Relaxed structures from a DFT study of these cases:
- an O dangling bond (backed by one Ge) with added H near the interface of GeO2 on Ge(001) (model 2)
- an O dangling bond (backed by one Ge) near the interface of GeO2 on Ge(001) (model 2)

They can include metastable forms and reference structures, such as a clean host or a free molecule. Learned potentials proposed many of the starting structures, and made any amorphous part.

A periodic cell (Ge124H5O64, charge -1), relaxed in r2SCAN:
193
Lattice="11.3532 0 0 0 11.3532 0 -0.3471 0.6245 28.2975" pbc="T T T"
O 11.111 2.512 0.079
Ge 4.532 4.353 0.108
Ge 7.63 1.692 0.17
O 6.26 8.208 0.202
O 0.581 8.397 0.176
O 3.983 9.825 0.348
O 9.832 10.19 0.899
O 9.545 4.506 1.032
Ge 2.862 5.749 1.388
Ge 5.195 8.991 1.361
Ge 5.843 2.85 1.534
Ge 8.388 5.727 1.616
Ge 11.035 9.032 1.556
Ge 8.683 11.371 1.634
Ge 2.239 0.763 1.751
Ge 0.373 2.451 1.751
Ge 1.362 4.435 2.829
Ge 4.101 7.294 2.838
Ge 6.894 10.173 2.828
Ge 9.784 7.319 2.852
Ge 4.186 1.655 2.951
Ge 1.28 10.235 3.002
Ge 9.913 1.519 3.123
Ge 6.964 4.398 3.062
Ge 11.248 5.867 4.235
Ge 5.537 5.919 4.347
Ge 2.708 8.704 4.302
Ge 8.308 8.696 4.269
Ge 5.567 0.197 4.353
Ge 8.449 3.009 4.414
Ge 2.798 3.125 4.359
Ge 11.258 0.14 4.568
Ge 1.286 7.276 5.726
Ge 1.391 1.647 5.795
Ge 6.988 1.6 5.795
Ge 4.152 4.51 5.816
Ge 9.889 4.457 5.758
Ge 6.993 7.287 5.773
Ge 4.159 10.1 5.752
Ge 9.741 10.057 5.796
Ge 2.772 0.192 7.186
Ge 8.393 0.168 7.215
Ge -0.052 3.043 7.2
Ge 5.581 3.051 7.189
Ge 2.709 5.896 7.206
Ge 8.439 5.86 7.163
Ge 5.577 8.699 7.193
Ge 11.203 8.658 7.177
Ge 4.174 1.615 8.615
Ge 9.857 1.597 8.595
Ge 7.021 4.449 8.596
Ge 9.835 7.242 8.636
Ge 4.165 7.281 8.618
Ge 1.3 10.121 8.552
Ge 6.989 10.115 8.638
Ge 1.332 4.45 8.652
Ge 8.441 3.029 10
Ge 5.593 5.839 10.034
Ge 2.724 8.72 9.969
Ge 8.405 8.663 10.035
Ge -0.075 11.533 10.027
Ge 5.592 11.569 10.03
Ge 2.761 3.019 10.061
Ge -0.095 5.843 10.069
Ge 7.013 1.651 11.437
Ge 1.366 7.288 11.418
Ge 4.14 10.133 11.376
Ge 9.855 10.077 11.419
Ge 1.342 1.595 11.487
Ge 4.199 4.421 11.499
Ge 9.834 4.408 11.474
Ge 6.988 7.252 11.483
Ge -0.056 8.662 12.841
Ge 5.49 8.693 12.8
Ge 8.401 11.51 12.761
Ge -0.087 3.016 12.907
Ge 8.418 5.816 12.907
Ge 2.788 5.899 12.861
Ge 2.813 11.526 12.87
Ge 5.63 3.027 12.962
Ge 6.931 10.12 14.128
Ge 9.799 1.51 14.209
Ge 1.417 10.042 14.233
Ge 1.373 4.503 14.269
Ge 9.954 7.182 14.27
Ge 4.257 1.514 14.36
Ge 4.14 7.329 14.363
Ge 7.025 4.458 14.451
Ge 8.292 8.563 15.364
Ge 0.004 11.506 15.506
Ge 2.837 3.077 15.573
Ge 8.434 2.89 15.687
Ge -0.035 5.831 15.829
Ge 5.888 6.293 15.784
Ge 2.679 8.662 15.85
Ge 5.658 11.368 15.811
O 7.172 7.447 16.157
H 3.678 3.951 16.511
O 8.812 9.53 16.736
Ge 1.243 1.765 16.798
Ge 10.161 4.001 16.987
Ge 7.092 1.49 17.146
Ge 10.396 10.111 17.234
Ge 4.066 10.076 17.29
O 5.26 6.194 17.441
Ge 1.07 7.443 17.392
O 0.072 2.882 17.55
O 5.831 2.557 17.87
O -0.078 8.716 17.873
Ge 2.598 0.502 18.38
O 9.352 4.461 18.478
O 4.574 8.881 18.526
O 10.007 11.26 18.5
Ge 5.282 7.297 18.83
O 1.68 6.706 18.868
Ge 8.361 11.761 18.941
O 7.392 10.284 18.992
O 3.354 1.917 19.176
Ge 5.039 2.279 19.407
O 1.53 10.961 19.455
O 6.784 7.684 19.656
O 4.382 6.283 19.93
O 5.734 0.835 20.11
Ge 9.941 4.359 20.126
H 8.511 1.156 20.256
O 10.807 2.867 20.445
O 1.846 4.227 20.38
Ge 1.316 5.935 20.45
Ge 7.273 9.212 20.351
O 5.423 3.574 20.463
O 10.892 5.787 20.47
O 8.472 4.103 21.015
Ge 4.978 5.121 21.11
O 8.827 8.979 21.09
Ge 1.002 11.237 21.105
Ge 0.958 3.041 21.33
O 10.637 11.067 21.331
O 1.637 1.458 21.533
O 6.371 9.984 21.656
Ge 5.608 11.545 21.735
O 6.433 5.804 21.817
O 1.868 6.775 21.839
O 1.616 9.897 22.004
O 3.995 8.317 22.2
O 3.978 11.265 22.242
O 3.715 4.956 22.266
Ge 9.7 9.942 22.275
Ge 7.82 4.938 22.386
Ge 3.207 9.751 22.683
O 6.267 1.398 22.793
O 0.531 3.608 22.931
Ge 3.423 6.683 22.901
O 9.129 5.941 22.951
O 10.344 8.647 23.244
O 8.748 11.008 23.298
H 4.796 6.573 23.626
O 7.401 3.868 23.691
Ge 9.265 7.411 23.862
O 7.613 8.025 23.996
Ge 6.647 2.386 24.164
O 0.598 11.14 24.203
H 1.356 10.536 24.335
O 2.529 7.043 24.445
O 2.966 9.822 24.455
Ge 0.913 3.317 24.598
O 2.563 2.741 24.746
Ge 8.445 11.277 24.995
O 7.822 1.552 25.152
O 5.346 2.878 25.222
O 0.672 4.865 25.337
O 10.12 7.111 25.341
Ge 3.277 8.319 25.35
Ge 6.747 8.571 25.42
O -0.118 2.187 25.455
O 5.028 8.349 25.573
O 7.15 10.269 25.62
Ge 0.103 11.82 25.719
Ge 3.788 2.781 25.974
Ge 10.756 5.721 26.145
O 9.838 11.204 26.064
O 9.372 4.703 26.528
O 7.48 7.589 26.679
O 2.432 8.373 26.883
O 3.823 1.331 26.975
O 3.447 4.153 27.02
O 1.246 11.382 26.987
H 6.625 1.8 27.204
O 0.172 6.376 27.569
O 5.293 6.14 27.666
Ge 1.282 7.668 28.016
Ge 2.659 11.804 27.969
Ge 9.172 3.875 28.057
Ge 6.59 7.243 28.138

A periodic cell (Ge124H5O64, charge -1), relaxed in r2SCAN:
193
Lattice="11.3532 0 0 0 11.3532 0 -0.3471 0.6245 28.2975" pbc="T T T"
O 11.113 2.488 0.073
Ge 4.538 4.311 0.131
O 6.221 8.147 0.138
Ge 7.632 1.634 0.177
O 0.679 8.384 0.198
O 3.968 9.76 0.302
O 9.864 10.15 0.897
O 9.528 4.444 1.054
Ge 5.188 8.94 1.319
Ge 2.87 5.684 1.431
Ge 5.858 2.811 1.544
Ge 8.394 5.701 1.606
Ge 11.075 9 1.555
Ge 8.704 11.322 1.633
Ge 2.262 0.733 1.737
Ge 0.385 2.411 1.741
Ge 4.109 7.264 2.837
Ge 9.809 7.285 2.837
Ge 6.902 10.122 2.805
Ge 1.369 4.379 2.857
Ge 4.199 1.621 2.954
Ge 1.302 10.216 3.004
Ge 9.927 1.485 3.117
Ge 6.976 4.375 3.059
Ge 11.262 5.837 4.237
Ge 5.587 0.159 4.342
Ge 5.55 5.895 4.346
Ge 2.727 8.684 4.302
Ge 8.328 8.661 4.256
Ge 8.468 2.986 4.405
Ge 2.814 3.081 4.376
Ge 11.277 0.118 4.569
Ge 1.301 7.255 5.721
Ge 1.406 1.617 5.809
Ge 7.005 1.577 5.783
Ge 9.902 4.431 5.758
Ge 4.165 4.487 5.816
Ge 7.012 7.262 5.769
Ge 9.757 10.033 5.788
Ge 4.178 10.077 5.752
Ge 2.795 0.168 7.193
Ge -0.034 3.027 7.203
Ge 5.602 3.033 7.185
Ge 8.457 5.838 7.163
Ge 2.726 5.881 7.203
Ge 11.223 8.641 7.174
Ge 5.6 8.681 7.19
Ge 8.412 11.505 7.205
Ge 4.197 1.602 8.615
Ge 9.873 1.583 8.591
Ge 7.034 4.438 8.6
Ge 9.855 7.226 8.63
Ge 4.181 7.271 8.614
Ge 1.319 10.103 8.557
Ge 7.009 10.105 8.632
Ge 1.35 4.44 8.651
Ge 8.46 3.017 9.997
Ge 5.607 5.841 10.037
Ge 2.75 8.71 9.976
Ge 8.427 8.654 10.023
Ge -0.055 11.526 10.025
Ge 5.619 11.559 10.031
Ge 2.785 3.015 10.055
Ge -0.072 5.838 10.069
Ge 7.036 1.646 11.441
Ge 1.389 7.283 11.425
Ge 4.167 10.13 11.384
Ge 9.874 10.064 11.41
Ge 1.366 1.594 11.479
Ge 4.213 4.424 11.499
Ge 9.852 4.404 11.464
Ge 7.002 7.267 11.48
Ge -0.031 8.668 12.84
Ge 5.525 8.715 12.828
Ge 8.427 11.496 12.757
Ge -0.062 3.018 12.895
Ge 8.431 5.822 12.882
Ge 2.807 5.898 12.876
Ge 2.841 11.536 12.867
Ge 5.648 3.034 12.955
Ge 9.845 1.489 14.185
Ge 9.951 7.191 14.244
Ge 1.442 10.06 14.228
Ge 6.949 10.166 14.175
Ge 1.379 4.502 14.278
Ge 4.269 1.543 14.359
Ge 7.049 4.469 14.43
Ge 4.171 7.333 14.371
Ge 8.312 8.576 15.371
Ge 0.057 11.531 15.526
Ge 8.467 2.882 15.618
Ge 2.843 3.084 15.592
Ge -0.053 5.841 15.809
Ge 5.915 6.29 15.799
Ge 2.727 8.703 15.837
Ge 5.688 11.468 15.852
O 7.195 7.452 16.156
H 3.709 3.98 16.488
O 8.862 9.477 16.771
Ge 1.296 1.765 16.881
Ge 10.176 3.964 16.943
Ge 7.123 1.63 17.199
Ge 10.427 10.13 17.229
Ge 1.076 7.479 17.3
Ge 4.096 10.147 17.282
O 5.312 6.214 17.472
O 0.114 2.915 17.581
O 5.953 2.807 17.928
O -0.003 8.764 17.879
O 9.207 4.235 18.39
Ge 2.686 0.535 18.492
O 4.686 8.959 18.477
O 10.046 11.305 18.465
O 1.649 6.635 18.75
Ge 5.367 7.381 18.804
Ge 8.418 0.487 18.948
O 7.423 10.374 18.956
O 3.5 1.961 19.197
Ge 5.14 2.491 19.454
O 1.611 11.014 19.562
O 6.86 7.738 19.659
O 4.391 6.484 19.945
Ge 9.744 4.334 20.047
O 6.078 1.19 20.156
O 10.665 5.818 20.18
H 8.674 1.171 20.276
Ge 1.064 5.942 20.263
Ge 7.367 9.289 20.313
O 1.7 4.301 20.473
O 10.636 2.931 20.6
O 5.186 3.773 20.607
O 8.216 4.25 20.859
O 8.929 9.042 21.022
Ge 4.92 5.386 21.193
Ge 1.203 11.239 21.257
Ge 0.824 3.091 21.425
O 10.823 11.003 21.39
O 3.946 11.148 21.449
O 1.608 1.566 21.613
O 1.415 6.936 21.647
O 6.503 10.113 21.601
Ge 5.599 11.613 21.572
O 6.348 5.917 22.05
O 3.923 8.257 22.329
Ge 9.798 9.925 22.279
O 1.865 10.022 22.269
Ge 7.743 4.939 22.384
O 3.646 5.388 22.369
Ge 2.849 6.929 22.665
O 9.127 5.848 22.932
Ge 3.567 9.94 22.852
O 5.843 1.292 22.964
O 0.5 3.708 23.03
O 10.37 8.556 23.198
O 8.808 10.969 23.298
O 7.407 3.709 23.558
H 4.858 10.357 23.584
Ge 9.284 7.34 23.826
O 7.639 7.956 23.955
Ge 6.554 2.323 24.151
O 0.476 10.994 24.248
H 1.254 10.39 24.335
O 2.553 6.914 24.394
O 2.796 9.717 24.61
Ge 0.905 3.293 24.671
O 2.562 2.725 24.759
Ge 8.408 11.215 24.979
O 7.738 1.475 25.11
O 5.354 2.958 25.267
O 10.153 7.032 25.296
Ge 3.251 8.225 25.347
O -0.133 2.119 25.443
O 5.025 8.112 25.398
Ge 6.726 8.484 25.359
O 0.697 4.794 25.514
O 7.113 10.183 25.573
Ge 0.051 11.748 25.739
Ge 3.788 2.764 25.993
O 9.761 11.203 26.107
Ge 10.722 5.676 26.198
O 9.324 4.667 26.544
O 7.471 7.53 26.637
O 3.821 1.276 26.94
O 2.532 8.032 26.933
O 1.204 11.362 27.018
O 3.409 4.092 27.079
H 6.634 1.744 27.206
O 0.036 6.387 27.645
O 5.322 6.053 27.659
Ge 2.656 11.761 27.947
Ge 9.157 3.823 28.071
Ge 6.595 7.192 28.106
Ge 1.273 7.566 28.066

A periodic cell (Ge124H5O64, charge -1), relaxed in r2SCAN:
193
Lattice="11.3532 0 0 0 11.3532 0 -0.3471 0.6245 28.2975" pbc="T T T"
O 11.079 2.53 0.003
Ge 4.546 4.338 0.058
O 6.227 8.193 0.119
O 0.629 8.403 0.136
Ge 7.601 1.691 0.157
O 3.998 9.803 0.282
O 9.798 10.143 0.88
O 9.521 4.504 0.998
Ge 5.192 8.966 1.32
Ge 2.848 5.677 1.403
Ge 5.819 2.844 1.523
Ge 11.034 9.013 1.52
Ge 8.376 5.713 1.633
Ge 8.66 11.346 1.601
Ge 2.22 0.767 1.727
Ge 0.334 2.443 1.685
Ge 1.321 4.394 2.828
Ge 4.076 7.278 2.801
Ge 9.778 7.312 2.835
Ge 6.867 10.157 2.8
Ge 4.154 1.657 2.942
Ge 1.257 10.23 2.968
Ge 9.883 1.51 3.074
Ge 6.929 4.389 3.054
Ge 11.215 5.848 4.223
Ge 8.281 8.684 4.245
Ge 5.528 0.18 4.326
Ge 5.496 5.913 4.328
Ge 2.675 8.691 4.266
Ge 8.413 2.988 4.387
Ge 2.753 3.101 4.361
Ge 11.221 0.133 4.529
Ge 9.837 4.444 5.736
Ge 1.247 7.272 5.698
Ge 6.949 7.282 5.748
Ge 4.108 10.09 5.724
Ge 1.336 1.629 5.783
Ge 6.941 1.591 5.768
Ge 4.102 4.51 5.796
Ge 9.701 10.059 5.768
Ge 8.379 5.846 7.14
Ge 11.155 8.652 7.148
Ge 2.714 0.174 7.166
Ge 8.338 0.161 7.187
Ge 5.527 3.045 7.163
Ge 11.24 3.031 7.18
Ge 2.654 5.894 7.185
Ge 5.52 8.692 7.166
Ge 1.238 10.114 8.54
Ge 4.107 1.613 8.583
Ge 9.785 1.595 8.574
Ge 1.264 4.449 8.621
Ge 6.953 4.446 8.582
Ge 9.771 7.242 8.6
Ge 4.101 7.281 8.598
Ge 6.92 10.116 8.606
Ge 2.684 3.016 10.026
Ge 8.362 3.016 9.986
Ge 5.518 5.842 10.021
Ge 11.175 5.834 10.035
Ge 2.659 8.713 9.96
Ge 8.33 8.66 9.994
Ge 11.2 11.528 10.003
Ge 5.52 11.57 9.999
Ge 6.924 1.642 11.425
Ge 1.271 7.279 11.385
Ge 4.075 10.142 11.359
Ge 9.756 10.079 11.389
Ge 1.253 1.604 11.452
Ge 4.112 4.414 11.47
Ge 9.745 4.41 11.452
Ge 6.918 7.269 11.459
Ge 2.683 5.886 12.823
Ge 11.182 8.649 12.797
Ge 5.455 8.736 12.791
Ge 2.725 11.543 12.827
Ge 8.306 11.499 12.756
Ge 5.532 3.024 12.942
Ge 11.168 3.012 12.884
Ge 8.314 5.809 12.884
Ge 1.293 10.06 14.147
Ge 9.663 1.544 14.196
Ge 9.829 7.189 14.247
Ge 6.84 10.171 14.204
Ge 4.159 1.508 14.341
Ge 1.259 4.504 14.25
Ge 4.054 7.346 14.26
Ge 6.935 4.44 14.436
Ge 8.179 8.552 15.412
Ge -0.144 11.486 15.444
Ge 2.712 3.051 15.535
Ge 8.197 2.78 15.725
Ge 5.739 6.275 15.704
Ge 2.604 8.699 15.711
Ge -0.186 5.807 15.803
Ge 5.623 11.517 15.877
O 7.009 7.431 16.128
H 3.543 3.902 16.503
Ge 1.107 1.728 16.745
Ge 9.987 3.936 16.929
O 8.786 9.318 16.881
Ge 1.046 7.447 17.217
Ge 3.948 10.103 17.187
Ge 10.348 10.055 17.198
O 5.004 6.178 17.327
Ge 7.179 1.338 17.498
O -0.026 2.893 17.472
O 0.008 8.748 17.835
O 6.03 2.576 18.237
Ge 2.525 0.527 18.309
O 4.235 8.84 18.443
O 9.3 4.302 18.528
O 10.157 11.214 18.507
O 1.743 6.717 18.694
Ge 5.067 7.312 18.683
O 3.338 2.002 18.925
O 7.52 10.237 19.202
O 6.588 7.72 19.366
Ge 4.948 2.243 19.55
O 1.579 11.127 19.605
Ge 8.847 11.307 19.662
O 4.291 6.299 19.928
Ge 10.087 4.202 20.073
H 8.63 1.345 20.214
Ge 1.34 6.004 20.241
O 5.32 0.697 20.304
O 10.958 5.714 20.312
O -0.161 2.858 20.361
Ge 7.337 8.955 20.42
O 2.134 4.438 20.508
O 5.037 3.492 20.761
O 9.243 10.178 20.992
Ge 5.023 5.2 21.077
H 8.227 7.972 21.127
O 8.782 3.851 21.18
Ge 1.42 11.506 21.283
Ge 1.25 3.177 21.355
O 6.643 5.705 21.505
O 2.167 1.714 21.607
O 1.742 6.976 21.648
O 6.423 9.861 21.686
Ge 5.824 11.479 21.869
O -0.168 11.595 21.984
O 2.098 10.134 22.09
Ge 7.945 4.872 22.305
O 4.057 5.411 22.525
O 4.131 8.307 22.496
Ge 10.091 10.327 22.516
O 6.708 1.443 22.619
Ge 3.126 6.866 22.714
O 9.163 6.007 22.815
O 0.698 3.749 22.917
O 10.349 8.632 22.886
Ge 3.508 9.851 23.036
O 4.529 11.244 23.032
O 8.937 11.057 23.592
O 7.399 3.958 23.683
Ge 9.341 7.474 23.723
O 7.724 8.102 24.015
Ge 6.735 2.401 24.083
O 2.726 6.89 24.432
O 0.303 10.534 24.509
Ge 0.935 3.26 24.572
H 1.188 10.118 24.552
O 2.915 9.683 24.695
O 2.547 2.628 24.777
O 5.291 2.807 24.97
O -0.124 1.981 25.12
O 10.29 7.098 25.135
O 7.789 1.625 25.245
Ge 8.457 11.363 25.224
O 5.146 8.219 25.415
O 0.65 4.721 25.455
Ge 3.392 8.156 25.453
Ge 6.859 8.574 25.46
O 7.164 10.286 25.731
Ge 0.075 11.719 25.779
Ge 3.847 2.748 25.921
Ge 10.724 5.714 26.091
O 9.798 11.371 26.356
O 9.305 4.752 26.478
O 7.558 7.572 26.713
O 3.544 4.169 26.906
O 1.342 11.448 26.942
O 3.922 1.35 26.99
O 2.574 8.063 26.973
H 6.558 1.834 27.198
O 0.069 6.405 27.528
O 5.314 6.138 27.637
Ge 9.13 3.893 28.009
Ge 2.731 11.837 27.972
Ge 6.607 7.231 28.149
Ge 1.251 7.586 28.066

A periodic cell (Ge124H5O64, charge -1), relaxed in r2SCAN:
193
Lattice="11.3532 0 0 0 11.3532 0 -0.3471 0.6245 28.2975" pbc="T T T"
O 11.077 2.494 0.018
Ge 7.612 1.672 0.109
Ge 4.507 4.277 0.08
O 0.513 8.353 0.218
O 6.404 8.177 0.34
O 3.898 9.651 0.304
O 9.805 10.193 0.897
O 9.471 4.446 0.99
Ge 5.178 8.94 1.342
Ge 2.849 5.69 1.398
Ge 8.316 5.73 1.443
Ge 5.842 2.828 1.52
Ge 10.97 9.015 1.584
Ge 8.643 11.371 1.608
Ge 2.212 0.721 1.688
Ge 0.339 2.426 1.689
Ge 1.31 4.406 2.811
Ge 4.078 7.264 2.827
Ge 9.691 7.281 2.797
Ge 6.842 10.179 2.804
Ge 4.145 1.64 2.91
Ge 6.953 4.432 2.998
Ge 1.242 10.228 2.988
Ge 9.881 1.522 3.088
Ge 11.188 5.862 4.195
Ge 8.257 8.687 4.234
Ge 5.525 0.203 4.334
Ge 2.756 3.107 4.333
Ge 5.513 5.905 4.328
Ge 2.678 8.695 4.276
Ge 8.421 3.032 4.367
Ge 11.223 0.146 4.545
Ge 9.849 4.462 5.741
Ge 1.239 7.275 5.69
Ge 4.12 10.102 5.733
Ge 1.352 1.647 5.783
Ge 6.955 1.622 5.759
Ge 4.114 4.503 5.787
Ge 6.951 7.291 5.757
Ge 9.7 10.056 5.763
Ge 8.404 5.873 7.148
Ge 2.737 0.197 7.172
Ge 8.357 0.181 7.181
Ge -0.086 3.054 7.185
Ge 5.547 3.062 7.172
Ge 2.67 5.901 7.175
Ge 5.54 8.709 7.179
Ge 11.169 8.668 7.152
Ge 1.264 10.132 8.54
Ge 4.14 1.627 8.6
Ge 9.818 1.609 8.575
Ge 1.298 4.466 8.636
Ge 6.979 4.471 8.586
Ge 4.121 7.293 8.599
Ge 9.802 7.259 8.62
Ge 6.955 10.135 8.617
Ge 5.562 0.233 10.019
Ge 2.73 3.042 10.048
Ge 8.406 3.048 9.982
Ge 5.553 5.869 10.03
Ge 2.693 8.738 9.961
Ge 8.375 8.688 10.019
Ge -0.109 11.552 10.015
Ge 11.227 5.865 10.056
Ge 6.98 1.677 11.426
Ge 1.33 7.316 11.41
Ge 9.822 10.1 11.414
Ge 4.116 10.152 11.375
Ge 1.308 1.622 11.476
Ge 9.797 4.431 11.459
Ge 4.159 4.45 11.496
Ge 6.954 7.292 11.478
Ge -0.089 8.687 12.843
Ge 5.479 8.742 12.826
Ge 8.372 11.542 12.754
Ge -0.122 3.047 12.9
Ge 8.384 5.847 12.891
Ge 2.749 5.937 12.862
Ge 2.784 11.555 12.858
Ge 5.601 3.061 12.954
Ge 9.765 1.541 14.206
Ge 1.389 10.079 14.228
Ge 6.917 10.189 14.168
Ge 4.22 1.557 14.348
Ge 1.317 4.551 14.267
Ge 9.905 7.211 14.269
Ge 6.995 4.498 14.445
Ge 4.114 7.361 14.363
Ge 8.265 8.602 15.391
Ge 2.797 3.127 15.546
Ge -0.029 11.537 15.507
Ge 8.404 2.932 15.683
Ge 5.851 6.323 15.798
Ge 2.682 8.723 15.843
Ge 5.642 11.468 15.842
Ge -0.098 5.864 15.85
O 7.115 7.501 16.166
H 3.644 3.984 16.495
Ge 1.224 1.806 16.779
O 8.828 9.472 16.811
Ge 10.119 4.006 17.027
Ge 7.072 1.6 17.212
Ge 1.065 7.492 17.343
Ge 4.078 10.137 17.29
Ge 10.397 10.134 17.25
O 5.252 6.228 17.475
O 0.07 2.923 17.57
O -0.02 8.782 17.912
O 5.955 2.724 18.075
Ge 2.65 0.609 18.34
O 9.255 4.287 18.546
O 4.582 8.935 18.529
O 10.013 11.3 18.503
O 1.685 6.682 18.804
Ge 5.326 7.37 18.826
Ge 8.381 0.473 18.941
O 7.37 10.378 19.006
O 3.37 2.076 19.08
O 1.602 11.092 19.441
Ge 5.025 2.394 19.526
O 6.838 7.74 19.64
O 4.448 6.404 20.007
O 5.565 0.865 20.192
Ge 9.892 4.306 20.174
H 8.521 1.205 20.271
Ge 1.212 5.95 20.34
Ge 7.348 9.266 20.339
O 10.815 5.787 20.354
O 10.863 2.894 20.548
O 1.894 4.325 20.559
O 5.237 3.654 20.691
O 8.913 9.042 21.035
Ge 1.155 11.301 21.115
O 8.496 4.128 21.178
Ge 5.074 5.303 21.217
O 10.811 11.049 21.285
Ge 0.996 3.089 21.457
O 1.752 1.531 21.599
O 6.381 9.983 21.633
O 1.644 6.914 21.725
Ge 5.748 11.599 21.823
O 1.951 9.986 21.904
O 6.537 5.886 21.963
Ge 9.867 9.926 22.239
O 4.056 8.281 22.417
O 3.891 5.351 22.495
O 6.547 1.54 22.647
Ge 7.905 4.987 22.575
O 4.283 11.305 22.714
Ge 3.051 6.855 22.768
O 10.721 8.568 22.935
Ge 3.373 9.835 22.872
O 0.623 3.661 23.067
O 9.139 6.059 23.129
O 8.924 11.043 23.204
H 6.2 7.861 23.834
O 7.466 3.897 23.853
Ge 9.702 7.52 23.921
Ge 6.806 2.315 24.195
O 0.557 10.973 24.153
H 1.271 10.325 24.32
O 8.497 8.628 24.443
O 2.765 6.902 24.484
O 2.873 9.711 24.549
Ge 0.977 3.153 24.707
O 2.604 2.513 24.768
Ge 8.415 11.016 24.896
O 7.938 1.39 25.118
O 10.804 6.974 25.144
Ge 6.686 8.495 25.121
O 5.39 2.7 25.156
O 6.883 10.272 25.341
O -0.159 2.009 25.379
Ge 3.308 8.258 25.494
O 0.87 4.588 25.667
Ge 0.032 11.64 25.675
Ge 3.863 2.607 25.97
O 4.947 8.418 25.962
O 9.793 10.977 26.022
Ge 10.921 5.611 26.196
O 9.411 4.739 26.453
O 7.375 7.512 26.46
O 2.161 8.253 26.797
O 1.221 11.287 26.934
O 3.866 1.174 26.99
O 3.527 4.003 26.985
H 6.592 1.741 27.166
O 5.162 6.147 27.637
O 0.085 6.289 27.717
Ge 6.51 7.245 27.931
Ge 2.633 11.675 27.928
Ge 9.149 3.87 27.967
Ge 1.199 7.607 28.095
